Relaxed structures: P63/mmc Mg(10-10) on I4/mmm Gd2BiO2(103)

9 cells of Mg(10-10) on 4 of Gd2BiO2(103), with [1-210] along [3-1-1]; the film is strained by −2.5% and −4.1% in the plane and +2.2% along its normal. The learned potential PET-MAD placed the film on the substrate, for up to three pairs of terminations. DFT then relaxed up to 6 Å on each side of the interface, with the rest of the substrate held and the rest of the film rigid, and the same atoms of each slab alone.

The strained slab of P63/mmc Mg(10-10) alone (Mg90), relaxed in r2SCAN+rVV10:
90
Lattice="1.941 8.919 0 -15.5283 0 0 0 0 25.6" pbc="T T F"
Mg -0.527 0.679 6.697
Mg -5.488 1.671 6.697
Mg -10.448 2.662 6.697
Mg 0.12 3.652 6.697
Mg -4.841 4.644 6.697
Mg -9.801 5.635 6.697
Mg 0.767 6.625 6.697
Mg -4.194 7.617 6.697
Mg -9.154 8.607 6.697
Mg -8.292 0.679 7.631
Mg -13.252 1.67 7.631
Mg -2.684 2.661 7.631
Mg -7.645 3.652 7.631
Mg -12.605 4.643 7.631
Mg -2.037 5.634 7.631
Mg -6.998 6.625 7.631
Mg -11.958 7.616 7.631
Mg -1.39 8.607 7.631
Mg -5.812 0.186 9.485
Mg -10.773 1.177 9.485
Mg -0.205 2.168 9.485
Mg -5.165 3.159 9.485
Mg -10.126 4.15 9.485
Mg 0.442 5.141 9.485
Mg -4.518 6.132 9.485
Mg -9.479 7.123 9.485
Mg 1.089 8.114 9.485
Mg -13.577 0.185 10.464
Mg -3.009 1.176 10.464
Mg -7.97 2.167 10.464
Mg -12.93 3.158 10.464
Mg -2.362 4.149 10.464
Mg -7.323 5.14 10.464
Mg -12.283 6.131 10.464
Mg -1.715 7.122 10.464
Mg -6.676 8.113 10.464
Mg -0.53 0.682 12.303
Mg -5.49 1.673 12.303
Mg -10.451 2.664 12.303
Mg 0.117 3.655 12.303
Mg -4.843 4.646 12.303
Mg -9.804 5.637 12.303
Mg 0.764 6.628 12.303
Mg -4.196 7.619 12.303
Mg -9.157 8.61 12.303
Mg -8.294 0.681 13.296
Mg -13.254 1.672 13.296
Mg -2.687 2.663 13.296
Mg -7.647 3.654 13.296
Mg -12.607 4.645 13.296
Mg -2.039 5.636 13.296
Mg -7 6.627 13.296
Mg -11.96 7.618 13.296
Mg -1.392 8.609 13.296
Mg -5.812 0.183 15.103
Mg -10.772 1.175 15.103
Mg -0.205 2.166 15.103
Mg -5.165 3.156 15.103
Mg -10.125 4.147 15.103
Mg 0.442 5.138 15.103
Mg -4.518 6.13 15.103
Mg -9.478 7.121 15.103
Mg 1.09 8.111 15.103
Mg -13.576 0.185 16.072
Mg -3.008 1.176 16.072
Mg -7.968 2.167 16.072
Mg -12.929 3.158 16.072
Mg -2.361 4.149 16.072
Mg -7.321 5.14 16.072
Mg -12.282 6.131 16.072
Mg -1.714 7.122 16.072
Mg -6.674 8.113 16.072
Mg -0.528 0.672 17.929
Mg -5.488 1.663 17.929
Mg -10.448 2.654 17.929
Mg 0.119 3.645 17.929
Mg -4.841 4.636 17.929
Mg -9.802 5.627 17.929
Mg 0.766 6.617 17.929
Mg -4.194 7.609 17.929
Mg -9.155 8.6 17.929
Mg -8.291 0.673 18.837
Mg -13.251 1.664 18.837
Mg -2.683 2.655 18.837
Mg -7.644 3.646 18.837
Mg -12.604 4.637 18.837
Mg -2.036 5.628 18.837
Mg -6.997 6.619 18.837
Mg -11.957 7.61 18.837
Mg -1.389 8.601 18.837
